Relaxed structures: amorphous Ge14Se58S28

A learned potential made each cell by melting and quenching, and DFT then relaxed it at 0 K.

A cell of the glass, with its volume free (14 Ge, 28 S and 58 Se atoms), relaxed in r2SCAN+rVV10:
100
Lattice="14.4398 0 0 0 14.4398 0 0 0 14.4398" pbc="T T T"
Ge 3.022 4.947 0.297
S 5.237 4.747 0.408
Se 6.41 10.476 0.505
S 2.384 2.851 0.725
Se 2.218 11.216 0.726
Ge 0.139 3.032 0.783
Se 8.797 3.436 0.786
Se 11.641 7.651 0.837
Se 13.321 12.152 1.412
Se 8.314 0.319 1.552
S 2.108 6.3 1.779
Se 8.121 6.933 1.882
Se 13.699 8.057 1.884
S 11.347 12.963 2.045
Se 4.858 0.58 2.361
S 10.074 3.769 2.547
S 6.841 1.514 2.65
Se 7.832 12.642 2.637
Ge 10.15 7.891 2.676
Ge 13.477 10.214 2.82
Se 14.005 3.564 3.033
Ge 2.228 11.778 3.032
S 9.987 10.045 3.243
Ge 1.513 4.868 3.436
Se 1.576 14.03 3.394
Ge 8.889 5.408 3.552
Se 4.518 7.555 3.669
Se 3.438 3.541 4.01
S 0.993 10.149 3.956
Se 4.345 11.351 3.999
S 11.472 13.451 4.009
Se 11.874 1.172 4.314
Ge 5.135 13.587 4.287
Se 11.787 10.112 4.541
Se 10.531 6.673 4.695
S 7.332 13.262 4.666
S 7.293 4.453 4.817
Se 6.492 8.088 4.841
Se 9.795 1.998 4.985
Se 1.051 6.448 5.114
Ge 3.402 6.557 5.523
Ge 2.024 14.171 5.747
S 3.911 4.425 5.988
Se 4.289 0.27 6.228
Se 14.023 12.008 6.181
S 0.523 1.322 6.348
S 8.157 4.617 6.678
Se 9.874 0.583 6.947
S 1.628 12.287 6.904
Ge 5.642 8.731 6.954
S 3.614 7.822 7.331
Se 5.424 11.082 7.301
Se 7.633 0.488 7.587
S 13.547 8.776 7.56
Se 12.892 6.696 7.711
Se 12.678 13.31 7.712
Se 6.744 5.561 8.068
S 8.838 11.914 8.197
Se 14.281 0.468 8.268
Se 10.137 10.154 8.441
Se 7.234 7.846 8.492
Se 2.569 2.308 8.8
Se 10.804 6.74 8.84
Se 0.74 9.418 8.993
Se 6.899 11.334 9.112
S 1.514 4.189 9.167
Se 7.712 1.302 9.78
Se 4.55 2.108 10.04
S 10.066 3.693 10.188
Se 14.362 11.167 10.221
S 11.214 5.376 10.535
Se 11.159 10.264 10.531
Se 3.904 10.46 10.478
Se 14.414 3.501 10.642
S 4.021 12.654 10.919
Se 5.528 5.731 11.196
Se 7.907 13.891 11.246
S 13.743 7.005 11.463
Se 10.144 13.547 11.712
Se 7.678 6.379 11.872
S 9.735 9.161 11.926
Ge 8.779 4.286 11.952
Se 2.28 13.266 12.104
Se 3.848 2.172 12.302
Ge 0.283 5.181 12.286
S 13.828 10.31 12.327
Se 12.618 1.551 12.509
Se 3.691 9.397 12.537
S 7.309 2.741 12.63
Se 2.545 5.831 12.577
Se 0.576 8.56 12.56
Ge 5.408 3.925 12.756
Se 10.461 0.986 13.175
Se 5.756 8.776 13.467
Se 10.273 4.619 13.741
Se 9.761 10.258 13.809
S 7.955 11.585 13.818
S 13.676 4.788 14.207
Se 13.965 0.904 14.317
Se 3.123 13.251 14.282

A cell of the glass, with its volume free (14 Ge, 28 S and 58 Se atoms), relaxed in r2SCAN+rVV10:
100
Lattice="14.4215 0 0 0 14.4215 0 0 0 14.4215" pbc="T T T"
S 12.593 8.494 0.149
S 6.382 13.549 0.081
S 6.683 3.753 0.228
Se 12.828 3.12 0.636
Se 0.787 12.304 0.607
Se 10.159 5.61 0.726
Se 1.895 2.306 1.271
S 9.884 12.52 1.311
S 3.655 5.482 1.441
S 1.485 8.546 1.543
S 4.97 8.793 1.676
S 12.684 9.774 1.723
Se 4.153 1.925 1.827
Se 3.965 10.728 2.222
Ge 3.297 7.492 2.378
S 1.829 13.022 2.409
Se 7.277 1.036 2.641
S 13.173 0.565 2.653
Ge 0.994 0.662 2.701
Se 9.262 2.323 2.692
Se 7.03 5.794 2.797
Se 9.185 9.125 2.895
Se 5.764 11.997 2.996
Ge 14.29 8.873 3.059
Se 10.88 12.817 3.371
S 4.355 3.034 3.806
Ge 8.441 4.185 3.896
Se 1.181 5.657 3.973
Ge 8.504 7.167 4.027
S 8.97 12.677 4.394
S 10.082 5.606 4.483
Se 13.769 7.015 4.478
Ge 6.082 1.829 4.581
Ge 8.361 10.534 4.627
Se 14.327 10.719 4.61
Se 3.042 6.942 4.668
Ge 13.424 0.895 4.871
S 1.222 1.14 4.887
S 6.157 10.867 4.876
Se 12.343 9.949 5.601
Se 7.358 3.362 5.841
Se 12.169 2.662 5.853
Se 5.62 14.342 5.94
Se 7.38 7.78 6.046
Se 12.562 13.495 6.144
Se 8.929 9.442 6.676
Se 3.743 4.019 7.034
S 9.147 0.546 7.116
Ge 11.361 0.845 7.179
S 0.32 5.193 7.587
Se 9.116 12.837 7.72
Se 8.949 5.584 7.751
Se 4.483 9.103 7.792
Se 2.118 9.265 7.773
Se 13.15 9.497 7.825
S 5.902 1.052 7.867
Se 2.678 2.22 7.969
Se 5.432 11.197 8.027
S 12.317 7.537 8.329
Se 10.181 3.775 8.609
Se 3.932 5.739 8.638
S 4.262 0.905 8.973
Se 14.116 1.581 9.2
S 7.318 5.969 9.242
Ge 1.635 6.063 9.195
Ge 13.863 3.967 9.254
Se 10.416 8.113 9.346
Se 14.25 12.533 9.297
Se 11.868 1.006 9.5
Se 1.462 8.348 9.83
S 11.827 4.569 9.919
Se 7.261 8.089 9.899
S 1.851 12.151 10.068
Se 8.999 12.763 10.061
Se 5.736 11.283 10.447
S 6.866 13.152 10.497
Se 0.793 4.793 11.027
Se 12.779 12.193 11.113
Se 12.582 9.881 11.342
Se 4.462 3.407 11.518
Se 10.525 6.971 11.488
Se 2.264 13.626 11.643
Se 8.938 3.967 11.689
S 8.118 1.902 11.948
Ge 8.485 8.056 12.008
Se 4.215 5.596 12.322
Se 9.106 10.221 12.812
Ge 6.189 2.465 12.887
Se 14.052 9.112 13.027
S 11.06 0.382 13.286
Se 12.959 1.474 13.389
Se 4.952 0.507 13.532
S 7.266 6.993 13.522
Se 2.543 12.157 13.463
Se 5.827 11.547 13.567
Ge 8.303 4.993 13.735
Se 12.068 5.043 13.943
Se 2.55 5.556 13.954
Se 11.376 12.772 14.197
S 7.485 10.377 14.31

A cell of the glass, with its volume free (14 Ge, 28 S and 58 Se atoms), relaxed in r2SCAN+rVV10:
100
Lattice="14.3889 0 0 0 14.3889 0 0 0 14.3889" pbc="T T T"
S 13.749 1.197 0.324
Se 2.904 6.621 0.464
Se 8.82 10.094 1.027
Se 12.831 5.629 1.198
Se 6.949 2.029 1.44
Se 1.831 14.176 1.706
Se 9.49 12.289 1.872
Ge 3.881 12.966 1.945
Se 12.495 0.496 1.996
Ge 13.113 12.571 2.054
Se 5.721 10.255 2.227
Se 9.026 6.595 2.261
Se 5.499 7.88 2.36
Se 3.363 10.69 2.443
Se 4.524 4.302 2.516
S 14.117 6.7 2.63
S 7.147 0.214 2.681
S 6.639 3.745 2.787
Se 10.59 8.206 2.841
Se 1.177 3.121 3.004
Se 11.247 11.649 3.237
S 0.52 11.765 3.181
Se 5.231 14.052 3.609
Se 7.242 7.206 3.723
Ge 0.258 5.045 4.048
Se 14.058 9.965 4.16
Ge 3.074 3.722 4.356
S 11.367 7.408 4.818
Se 2.514 0.248 4.991
Se 12.716 4.275 5.19
Se 2.181 5.74 5.291
Se 7.669 11.618 5.258
S 9.586 0.625 5.804
S 3.964 11.272 5.824
Se 5.604 5.35 5.933
S 9.77 6.801 5.883
Se 3.707 2.05 5.953
Se 14.077 2.438 5.979
S 11.476 14.225 6.067
S 13.556 10.601 6.196
Se 7.255 3.522 6.259
Se 1.038 13.721 6.548
Ge 8.378 13.345 6.721
S 8.742 8.361 6.785
Ge 5.866 11.819 6.832
Ge 2.332 11.825 7.27
Se 0.898 9.892 7.422
Se 6.25 14.079 7.5
S 10.707 10.804 7.833
Se 4.569 5.292 8.001
Se 0.074 5.798 7.954
Se 12.098 0.142 8.114
Se 13.396 2.23 8.155
S 5.349 8.625 8.191
S 6.728 2.973 8.278
S 12.612 6.928 8.257
S 9.874 9.026 8.376
Se 10.94 5.548 8.687
Se 9.449 12.429 8.68
Se 6.366 10.45 8.753
Se 3.231 8.556 9.077
S 3.167 12.462 9.232
Se 6.489 4.935 9.331
Se 3.166 2.647 9.889
Se 1.117 5.771 10.1
S 9.029 1.241 10.355
Ge 3.046 10.538 10.364
Se 1.171 3.521 10.771
Ge 11.187 5.547 11.046
S 5.368 0.212 11.13
Se 6.581 7.488 11.248
Se 12.165 3.402 11.442
Se 12.12 13.934 11.436
Se 0.962 10.105 11.465
S 8.726 7.518 11.613
Se 12.592 7.393 11.705
Ge 7.312 1.082 11.801
Ge 4.504 2.195 11.81
S 8.733 10.593 11.791
S 4.689 10.749 11.837
S 9.241 5.548 12.146
Ge 10.237 0.788 12.2
S 1.285 13.944 12.226
S 6.512 3.11 12.318
Se 10.759 10.583 12.504
Se 10.853 2.787 13.302
Se 3.864 9.276 13.297
Ge 13.682 13.885 13.254
Se 1.082 6.665 13.377
Se 11.36 8.448 13.404
S 6.196 7.101 13.478
Se 8.469 14.25 13.496
Se 4.719 5.533 13.735
Se 1.837 10.367 13.692
Se 7.389 10.574 13.724
Se 3.196 2.391 13.775
Ge 2.693 0.086 13.918
Se 0.02 4.721 14.093
Se 4.733 13.252 14.147
S 13.319 11.944 14.304

A cell of the glass, with its volume free (14 Ge, 28 S and 58 Se atoms), relaxed in r2SCAN+rVV10:
100
Lattice="14.3542 0 0 0 14.3542 0 0 0 14.3542" pbc="T T T"
Se 8.726 3.571 0.166
Se 4.335 6.721 0.221
Ge 7.931 10.657 0.248
S 14.182 7.86 0.289
S 9.583 1.585 0.71
Se 12.001 7.744 0.72
S 10.097 11.077 0.725
Se 13.527 1.97 1.154
Se 0.714 6.123 1.272
Se 0.793 11.097 1.264
S 6.155 1.79 1.654
Se 1.414 13.315 1.784
Se 2.981 3.413 2.003
Se 6.615 9.906 2.057
S 13.15 10.942 2.164
S 4.896 12.885 2.157
Se 8.584 4.492 2.313
S 7.574 7.904 2.266
Ge 10.58 2.063 2.692
Se 12.452 0.614 2.834
Se 5.195 3.412 2.785
Se 10.894 4.42 2.846
Se 6.297 0.012 2.952
S 9.266 8.127 3.359
Se 3.057 13.026 3.419
S 3.655 7.619 3.497
Se 9.055 12.414 4.078
Ge 13.54 10.045 4.197
Se 12.505 7.901 4.279
Se 1.743 1.609 4.436
S 9.211 1.578 4.444
Se 14.13 2.912 4.602
Se 1.878 7.761 4.62
Se 4.849 9.904 4.976
Se 1.401 10.096 4.988
Se 10.328 14.173 5.109
Se 5.71 5.977 5.315
Se 8.677 8.014 5.549
Se 0.39 4.936 5.581
S 12.372 11.298 5.66
S 8.937 11.081 5.767
Se 5.172 12.131 5.84
Se 7.441 4.617 5.979
Se 4.989 1.343 6.127
S 9.235 6.073 6.237
Se 12.922 7.634 6.583
Se 2.355 1.09 6.653
Ge 7.13 11.629 7
Se 0.344 14.047 7.058
Ge 4.994 9.044 7.194
Se 12.043 1.979 7.326
Se 4.564 6.719 7.268
Ge 12.509 9.858 7.35
S 11.076 3.991 7.467
S 0.166 4.347 7.726
S 6.956 9.645 8.088
Se 5.396 2.189 8.224
S 10.458 0.877 8.324
Se 7.765 13.472 8.315
S 3.312 9.952 8.397
Se 2.125 4.591 8.621
S 10.76 10.104 8.724
Se 14.255 10.364 8.919
S 3.817 13.473 9.059
Ge 5.809 0.066 9.285
Se 1.691 6.878 9.263
Se 0.261 14.007 9.373
Ge 10.508 4.018 9.669
S 7.566 6.248 9.937
Ge 4.063 11.406 9.9
Se 14.183 1.846 10.222
Se 8.197 4.105 10.168
Ge 12.315 10.771 10.2
Se 10.616 1.712 10.388
Se 11.808 5.759 10.653
S 6.105 11.167 10.76
Se 11.805 12.975 10.91
S 4.749 4.255 11.049
S 4.624 7.943 10.989
Se 1.846 2.46 11.133
Ge 5.909 6.165 11.442
Se 2.586 7.157 11.365
S 9.807 12.2 11.467
Se 6.246 0.5 11.568
Se 2.452 11.184 11.644
Se 12.322 9.532 12.227
S 10.411 6.38 12.278
Ge 5.775 12.651 12.397
Se 8.334 9.181 12.787
Ge 10.297 10.53 12.901
Se 0.207 13.952 12.861
Se 2.069 0.902 13.035
Se 4.691 3.178 12.977
Se 12.783 1.104 13.514
Se 3.734 12.03 13.452
Se 0.967 4.681 13.727
Se 6.482 6.241 13.755
S 7.294 12.736 14.006
S 11.19 5.906 14.094
Ge 3.279 4.572 14.304

A cell of the glass, with its volume free (14 Ge, 28 S and 58 Se atoms), relaxed in r2SCAN+rVV10:
100
Lattice="14.3581 0 0 0 14.3581 0 0 0 14.3581" pbc="T T T"
Se 6.467 5.006 0.253
S 10.987 9.769 0.532
Ge 8.589 1.764 0.572
Ge 5.374 2.919 0.576
S 3.743 13.005 0.876
S 2.874 6.12 0.971
S 13.512 13.119 0.965
Se 1.944 4.157 1.337
S 6.585 1.246 1.412
Se 13.161 2.609 1.402
Se 9.433 3.827 1.426
S 10.017 0.362 1.578
Se 13.473 6.482 1.674
Ge 6.635 9.882 1.749
Se 3.69 2.862 2.241
S 4.475 9.349 2.178
Se 6.763 12.239 2.232
Ge 10.982 2.249 2.323
Se 13.973 10.185 2.293
Se 11.658 10.053 2.641
Se 2.622 12.281 2.62
Se 0.446 8.043 2.837
Se 8.26 8.769 3.053
Se 1.357 14.136 3.328
Se 12.75 5.255 3.522
S 8.468 12.299 3.648
Se 10.727 6.516 3.955
Se 5.919 6.595 3.95
Ge 4.743 8.611 4.295
Se 5.724 3.108 4.593
Se 11.14 2.332 4.69
Se 9.221 4.974 4.672
Se 12.482 0.393 4.8
Se 2.851 0.82 4.763
Ge 8.003 10.395 4.754
S 2.537 5.01 4.911
Ge 4.723 5.136 5.327
S 2.721 8.717 5.301
Se 7.783 0.745 5.605
Se 5.766 10.39 5.552
Se 10.979 13.187 5.75
Se 13.545 10.224 5.962
S 7.293 2.809 6.192
Ge 2.061 6.749 6.212
Se 9.685 10.112 6.411
Se 14.22 12.37 6.382
S 2.167 12.308 6.615
Se 5.966 13.994 6.63
Se 14.106 6.545 6.686
S 2.365 14.273 6.814
S 9.487 5.052 7.019
S 10.487 6.712 7.422
Se 5.082 6.17 7.475
Se 8.888 8.315 7.74
Se 10.223 14.325 7.662
Se 12.759 9.414 8.041
S 3.003 6.247 8.187
S 14.206 7.822 8.507
Se 6.778 10.475 8.464
S 13.494 1.033 8.572
S 4.715 2.39 8.677
Se 6.463 13.82 8.887
Se 4.705 9.51 9.027
Se 11.937 13.936 9.198
Se 12.567 4.423 9.465
S 6.349 1.635 9.573
Se 2.913 2.323 9.976
S 2.669 0.114 10.146
Se 13.763 2.534 10.148
S 3.966 11.238 10.17
Se 10.438 3.993 10.462
Se 7.173 4.695 10.657
Se 7.438 7.04 10.74
Se 7.669 10.521 10.681
Se 0.116 12.728 10.804
Se 9.76 7.327 11.352
Se 4.052 6.16 11.524
Ge 5.634 11.28 11.698
Se 13.48 6.556 11.834
Se 13.432 11.102 12.133
Ge 1.725 13.894 12.122
Ge 5.574 4.614 12.436
Se 8.249 13.794 12.474
S 10.696 4.083 12.569
S 8.466 1.59 12.672
Se 5.863 13.407 12.721
S 11.966 0.272 12.751
Se 0.471 4.853 12.762
S 4.616 2.621 12.858
Se 1.619 8.591 12.895
Ge 2.341 6.325 13.155
Se 4.989 9.533 13.179
Se 9.985 6.23 13.312
Se 1.228 1.439 13.425
S 13.866 8.078 13.363
Se 2.806 12.159 13.407
Ge 12.2 12.558 13.573
Se 7.13 9.009 13.959
S 10.273 11.57 14.236
Ge 13.481 0.76 14.333

A cell of the glass, with its volume free (14 Ge, 28 S and 58 Se atoms), relaxed in r2SCAN+rVV10:
100
Lattice="14.3617 0 0 0 14.3617 0 0 0 14.3617" pbc="T T T"
Se 13.854 0.57 0.261
Se 4.978 7.952 0.335
S 3.03 1.957 0.367
Ge 7.228 1.627 0.964
Se 7.58 4.002 0.98
Se 11.279 10.038 0.953
S 1.439 5.137 1.078
Se 9.925 3.933 1.211
S 3.973 0.459 1.393
Se 10.215 8.053 1.541
Se 9.094 0.38 1.759
Se 13.716 2.265 1.841
Ge 1.672 3.052 1.836
Se 5.037 6.142 1.87
Se 7.637 11.101 1.897
S 3.862 11.435 1.917
Ge 3.932 9.203 2.079
S 5.541 1.223 2.46
Ge 2.728 6.247 2.493
S 1.922 8.322 2.458
Ge 5.675 11.16 3.239
Se 13.195 6.336 3.378
Se 11.809 13.856 3.437
Se 13.872 12.904 3.612
Se 7.627 6.544 3.849
S 5.279 9.04 3.839
Se 9.059 11.615 3.755
Se 3 3.135 3.865
Se 1.054 0.383 3.998
S 7.953 3.115 4.048
Se 13.716 4.329 4.483
Se 6.466 4.616 4.631
Se 11.438 9.203 4.598
Se 2.519 5.3 4.654
S 13.296 8.038 4.803
Se 9.689 6.232 4.871
S 11.87 3.152 5.02
Se 2.852 13.607 4.982
Se 6.07 12.397 5.234
S 8.685 0.249 5.356
S 7.79 10.985 5.438
S 1.285 10.011 5.649
Se 10.648 13.715 5.649
Se 8.743 2.363 6.022
Se 10.005 8.179 6.163
Se 3.212 10.616 6.396
Se 5.158 1.413 6.675
S 4.197 8.737 7.089
Ge 12.38 3.275 7.204
Se 13.237 13.38 7.181
Se 3.399 14.317 7.176
Se 0.325 2.677 7.389
S 4.263 3.353 7.413
Se 14.248 9.984 7.435
S 12.002 5.398 7.848
S 9.97 5.222 8.147
Se 5.873 4.454 8.348
S 11.112 1.915 8.45
S 10.869 10.647 8.534
Se 0.372 12.001 8.451
Se 6.76 12.594 8.708
Se 1.038 7.221 8.826
Se 8.769 13.747 8.935
Ge 12.701 0.429 8.999
Ge 3.074 8.486 8.999
Se 7.977 8.379 9.197
Se 0.227 1.766 9.566
Se 1.845 5.179 9.718
S 2.563 10.474 9.87
Ge 10.277 12.243 10.015
Ge 9.992 9.294 10.084
Se 5.621 14.224 10.082
Ge 9.87 5.828 10.304
Se 6.304 3.281 10.375
S 4.516 7.545 10.41
S 7.807 6.655 10.57
Se 11.463 7.547 10.692
Se 12.003 13.61 10.93
Se 3.834 13.374 11.264
Se 4.253 3.082 11.437
Ge 2.96 6.343 11.475
S 9.644 10.868 11.665
Se 10.096 4.039 11.802
Ge 2.566 9.948 12.063
Se 13.835 5.055 12.325
Se 13.526 10.823 12.465
S 13.559 1.679 12.677
Se 1.589 7.871 12.69
S 4.731 10.373 12.657
S 0.568 3.2 12.778
Se 4.082 4.873 12.95
Se 6.828 0.983 13.061
S 4.51 12.364 13.134
S 8.105 13.523 13.108
Se 1.28 11.642 13.17
Ge 10.423 5.35 13.752
Se 9.093 7.336 13.928
Se 12.995 9.091 13.905
Se 9.962 14.298 13.954
Se 12.731 5.686 14.31
